Relaxed structures: I41/amd YSi2(103) on Fddd BaAu2P4(001)

4 cells of YSi2(103) on 5 of BaAu2P4(001), with [33-1] along [310]; the film is strained by +0.9% and −3.4% in the plane and +1.6% along its normal. The learned potential PET-MAD placed the film on the substrate, for up to three pairs of terminations. DFT then relaxed up to 6 Å on each side of the interface, with the rest of the substrate held and the rest of the film rigid, and the same atoms of each slab alone.

The interface (50 Au, 25 Ba, 100 P, 64 Si and 32 Y atoms), relaxed in r2SCAN+rVV10:
271
Lattice="-9.3659 5.2573 0 -8.8358 -10.5146 0 0 0 51.84" pbc="T T F"
Au -12.675 -5.269 6.598
Au -7.161 -5.269 6.598
Au -11.014 -0.011 6.598
Au -5.5 -0.011 6.598
Au -9.352 5.246 6.598
P -8.963 -8.211 6.803
P -12.519 -7.589 6.781
P -7.005 -7.589 6.781
P -12.816 -2.954 6.803
P -7.302 -2.954 6.803
P -10.857 -2.332 6.781
P -5.344 -2.332 6.781
P -11.154 2.303 6.803
P -5.641 2.303 6.803
P -9.196 2.925 6.781
Ba -15.432 -5.261 8.392
Ba -9.919 -5.261 8.392
Ba -13.771 -0.003 8.392
Ba -8.258 -0.003 8.392
Ba -2.744 -0.003 8.392
P -8.598 -8.806 10.146
P -12.921 -6.963 10.146
P -7.408 -6.963 10.146
P -12.45 -3.549 10.146
P -6.936 -3.549 10.146
P -11.26 -1.706 10.146
P -5.746 -1.706 10.146
P -10.789 1.708 10.146
P -5.275 1.708 10.146
P -9.599 3.551 10.146
Au -10.759 -7.886 10.295
Au -14.611 -2.628 10.295
Au -9.098 -2.628 10.295
Au -3.584 -2.628 10.295
Au -7.437 2.629 10.295
Au -15.445 -5.257 12.002
Au -9.931 -5.257 12.002
Au -4.418 -5.257 12.002
Au -8.27 0 12.002
Au -2.757 0 12.002
P -8.245 -9.591 12.182
P -13.279 -6.181 12.182
P -7.766 -6.181 12.182
P -12.097 -4.333 12.182
P -6.584 -4.333 12.182
P -11.618 -0.924 12.182
P -6.104 -0.924 12.182
P -10.436 0.924 12.182
P -4.923 0.924 12.182
P -9.957 4.333 12.182
Ba -10.762 -7.886 13.894
Ba -14.614 -2.629 13.894
Ba -9.101 -2.629 13.894
Ba -3.587 -2.629 13.894
Ba -7.44 2.629 13.894
P -13.747 -5.542 15.605
P -8.234 -5.542 15.605
P -17.142 -4.972 15.605
P -11.629 -4.972 15.605
P -6.115 -4.972 15.605
P -12.086 -0.285 15.605
P -6.573 -0.285 15.605
P -1.059 -0.285 15.605
P -9.968 0.285 15.605
P -4.454 0.285 15.605
Au -8.005 -7.886 15.786
Au -11.858 -2.629 15.786
Au -6.344 -2.629 15.786
Au -10.197 2.629 15.786
Au -4.683 2.629 15.786
Au -10.762 -7.886 17.467
Au -14.614 -2.629 17.467
Au -9.101 -2.629 17.467
Au -3.587 -2.629 17.467
Au -7.44 2.629 17.467
P -16.504 -5.542 17.648
P -10.991 -5.542 17.648
P -5.477 -5.542 17.648
P -14.386 -4.972 17.648
P -8.872 -4.972 17.648
P -9.329 -0.285 17.648
P -3.816 -0.285 17.648
P -12.725 0.285 17.648
P -7.211 0.285 17.648
P -1.698 0.285 17.648
Ba -8.005 -7.886 19.359
Ba -11.858 -2.629 19.359
Ba -6.344 -2.629 19.359
Ba -10.197 2.629 19.359
Ba -4.683 2.629 19.359
P -16.036 -6.181 21.071
P -10.522 -6.181 21.071
P -14.854 -4.333 21.071
P -9.34 -4.333 21.071
P -3.827 -4.333 21.071
P -14.375 -0.924 21.071
P -8.861 -0.924 21.071
P -3.348 -0.924 21.071
P -7.679 0.924 21.071
P -2.166 0.924 21.071
Au -12.688 -5.257 21.251
Au -7.175 -5.257 21.251
Au -11.027 0 21.251
Au -5.513 0 21.251
Au 0 0 21.251
Au -8.005 -7.886 22.933
Au -11.858 -2.629 22.933
Au -6.344 -2.629 22.933
Au -10.197 2.629 22.933
Au -4.683 2.629 22.933
P -11.353 -8.81 23.113
P -10.171 -6.962 23.113
P -15.205 -3.553 23.113
P -9.692 -3.553 23.113
P -4.178 -3.553 23.113
P -14.023 -1.704 23.113
P -8.51 -1.704 23.113
P -2.996 -1.704 23.113
P -8.031 1.704 23.113
P -6.849 3.553 23.113
Ba -12.688 -5.257 24.825
Ba -7.175 -5.257 24.825
Ba -11.027 0 24.825
Ba -5.513 0 24.825
Ba 0 0 24.825
P -11.821 -8.171 26.536
P -9.703 -7.601 26.536
P -15.674 -2.914 26.536
P -10.16 -2.914 26.536
P -4.647 -2.914 26.536
P -13.555 -2.344 26.536
P -8.042 -2.344 26.536
P -2.528 -2.344 26.536
P -8.499 2.344 26.536
P -6.38 2.914 26.536
Au -15.445 -5.257 26.717
Au -9.931 -5.257 26.717
Au -4.418 -5.257 26.717
Au -8.27 0 26.717
Au -2.757 0 26.717
Au -7.14 -5.304 28.413
Au -11.14 0.011 28.406
Au -5.456 -0.044 28.441
Au -0.052 -0.026 28.377
Au -12.721 -5.252 28.451
P -9.064 -8.215 28.558
P -6.934 -7.661 28.618
P -12.448 -7.597 28.583
P -7.371 -2.951 28.562
P -12.944 -2.903 28.585
P -5.245 -2.395 28.599
P -10.818 -2.335 28.582
P -5.721 2.302 28.577
P -11.305 2.368 28.608
P -9.173 2.901 28.572
Ba -8.373 0.064 30.119
Ba -9.79 -5.631 30.342
Ba -15.701 -5.636 30.421
Ba -13.829 -0.096 30.528
Ba -2.679 0.141 30.491
P -12.386 -4.093 31.517
P -7.048 -3.207 31.53
P -13.007 -7.223 31.697
Au -9.323 -2.587 31.896
P -6.033 -1.323 31.921
P -8.872 -8.815 32.02
P -11.609 -2.155 32.223
P -11.298 1.625 32.231
P -9.691 3.138 32.28
Au -3.953 -2.281 32.428
P -5.076 1.538 32.489
Au -14.459 -3.613 32.662
Au -7.465 1.991 32.666
Au -10.818 -7.662 32.847
P -6.793 -6.032 32.892
Si -12.379 -5.63 33.231
Si -7.23 -8.204 33.406
Si -7.484 -0.39 33.526
Si -7.382 -3.994 33.695
Si -7.332 4.102 33.89
Si -3.566 0.2 34.175
Si -3.208 -3.78 34.347
Si -12.483 -2.41 34.361
Y -0.533 0.228 34.379
Y -9.191 -6.156 34.706
Y -9.649 1.667 34.675
Y -9.483 -2.277 34.806
Si -11.551 -8.234 35.246
Si -11.611 -4.503 35.258
Y -5.515 -1.978 35.295
Y -5.334 -5.855 35.377
Y -14.538 -4.622 35.436
Si -2.527 -1.725 35.379
Si -11.701 -0.441 35.44
Y -5.689 1.931 35.367
Si -7.535 -8.18 35.886
Si -7.718 -0.177 35.9
Si -7.595 -4.085 36.066
Si -7.927 3.757 36.07
Si -9.745 -8.29 36.781
Si -9.83 -4.272 36.888
Si -9.878 -0.306 36.908
Si -10.107 3.627 36.879
Si -15.157 -2.645 37.529
Si -14.964 -6.599 37.605
Si -5.853 -3.966 37.609
Si -6.066 -0.041 37.574
Y -2.989 0.169 37.646
Y -11.928 -6.399 37.663
Y -12.043 -2.435 37.723
Y -12.163 1.486 37.73
Y -7.992 -6.133 38.389
Y -17.221 -4.785 38.385
Si -14.156 -4.549 38.429
Y -8.087 -2.161 38.417
Si -5.044 -1.94 38.409
Si -14.299 -0.665 38.427
Y -8.239 1.785 38.422
Si -5.179 1.965 38.417
Si -10.077 -8.197 39.172
Si -10.209 -4.254 39.172
Si -10.342 -0.311 39.172
Si -10.474 3.632 39.172
Si -12.254 -8.425 39.955
Si -12.387 -4.482 39.955
Si -3.286 -1.854 39.955
Si -12.52 -0.539 39.955
Si -8.314 -8.079 40.683
Y -14.492 -6.56 40.657
Si -8.447 -4.136 40.683
Y -5.391 -3.931 40.657
Y -14.625 -2.617 40.657
Si -8.579 -0.193 40.683
Y -5.524 0.012 40.657
Si -8.712 3.749 40.683
Y -10.523 -6.28 41.478
Si -7.474 -6.064 41.465
Si -16.708 -4.75 41.465
Y -10.655 -2.337 41.478
Si -7.607 -2.121 41.465
Y -1.554 0.292 41.478
Y -10.788 1.606 41.478
Si -7.739 1.822 41.465
Si -12.637 -8.378 42.224
Si -12.769 -4.435 42.224
Si -3.668 -1.806 42.224
Si -12.902 -0.492 42.224
Si -5.755 -5.911 43.013
Si -14.988 -4.597 43.013
Si -5.888 -1.968 43.013
Si -6.02 1.974 43.013
Y -7.851 -8.024 43.789
Y -7.983 -4.081 43.789
Y -8.116 -0.138 43.789
Y -8.248 3.805 43.789
Si -10.944 -8.282 43.857
Si -11.077 -4.339 43.857
Si -1.976 -1.71 43.857
Si -11.21 -0.396 43.857
Y -13.233 -6.455 44.431
Y -4.133 -3.827 44.431
Y -13.366 -2.512 44.431
Y -4.265 0.116 44.431
Si -10.098 -6.267 44.748
Si -10.23 -2.324 44.748
Si -1.129 0.304 44.748
Si -10.363 1.619 44.748
Si -6.119 -5.913 45.271
Si -15.352 -4.599 45.271
Si -6.251 -1.97 45.271
Si -6.384 1.973 45.271

The strained slab of I41/amd YSi2(103) alone (64 Si and 32 Y atoms), relaxed in r2SCAN+rVV10:
96
Lattice="-9.3659 5.2573 0 -8.8358 -10.5146 0 0 0 25.6" pbc="T T F"
Si -7.116 -8.087 7.109
Si -7.249 -4.144 7.109
Si -7.381 -0.201 7.109
Si -7.514 3.742 7.109
Si -12.382 -6.422 7.643
Si -3.281 -3.794 7.643
Si -12.514 -2.479 7.643
Si -3.414 0.149 7.643
Y -9.114 -10.174 7.982
Y -9.246 -6.231 7.982
Y -9.379 -2.288 7.982
Y -9.511 1.655 7.982
Si -11.379 -8.349 8.456
Si -11.511 -4.406 8.456
Si -2.411 -1.778 8.456
Si -11.644 -0.463 8.456
Y -5.398 -5.98 8.587
Y -14.632 -4.665 8.587
Y -5.531 -2.037 8.587
Y -5.663 1.906 8.587
Si -7.498 -8.1 9.351
Si -7.63 -4.157 9.351
Si -7.763 -0.214 9.351
Si -7.895 3.729 9.351
Si -9.726 -8.242 10.134
Si -9.859 -4.299 10.134
Si -9.991 -0.356 10.134
Si -10.124 3.587 10.134
Si -15.001 -6.624 10.882
Y -11.921 -6.402 10.894
Si -5.9 -3.995 10.882
Si -15.133 -2.681 10.882
Y -12.053 -2.459 10.894
Si -6.033 -0.052 10.882
Y -2.952 0.169 10.894
Y -12.185 1.484 10.894
Si -14.126 -4.604 11.645
Si -5.025 -1.975 11.645
Si -14.258 -0.661 11.645
Si -5.158 1.968 11.645
Y -7.981 -6.121 11.7
Y -17.214 -4.807 11.7
Y -8.113 -2.178 11.7
Y -8.246 1.764 11.7
Si -10.071 -8.205 12.427
Si -10.204 -4.262 12.427
Si -10.336 -0.319 12.427
Si -10.469 3.624 12.427
Si -12.249 -8.434 13.209
Si -12.382 -4.491 13.209
Si -3.281 -1.862 13.209
Si -12.514 -0.548 13.209
Si -8.309 -8.088 13.937
Y -14.487 -6.568 13.911
Si -8.441 -4.145 13.937
Y -5.386 -3.939 13.911
Y -14.619 -2.625 13.911
Si -8.574 -0.202 13.937
Y -5.518 0.004 13.911
Si -8.706 3.741 13.937
Y -10.517 -6.288 14.732
Si -7.469 -6.072 14.719
Si -16.702 -4.758 14.719
Y -10.65 -2.345 14.732
Si -7.601 -2.129 14.719
Y -1.549 0.284 14.732
Y -10.782 1.598 14.732
Si -7.734 1.814 14.719
Si -12.764 -4.443 15.478
Si -3.663 -1.814 15.478
Si -12.896 -0.5 15.478
Si -3.795 2.129 15.478
Si -5.75 -5.92 16.267
Si -14.983 -4.605 16.267
Si -5.882 -1.977 16.267
Si -6.015 1.966 16.267
Y -7.845 -8.033 17.043
Y -7.978 -4.09 17.043
Y -8.11 -0.146 17.043
Y -8.243 3.796 17.043
Si -10.939 -8.29 17.111
Si -11.072 -4.347 17.111
Si -1.971 -1.718 17.111
Si -11.204 -0.404 17.111
Y -13.228 -6.464 17.685
Y -4.127 -3.835 17.685
Y -13.361 -2.521 17.685
Y -4.26 0.108 17.685
Si -10.092 -6.275 18.003
Si -10.225 -2.332 18.003
Si -1.124 0.296 18.003
Si -10.357 1.611 18.003
Si -6.113 -5.921 18.526
Si -15.347 -4.607 18.526
Si -6.246 -1.978 18.526
Si -6.378 1.965 18.526
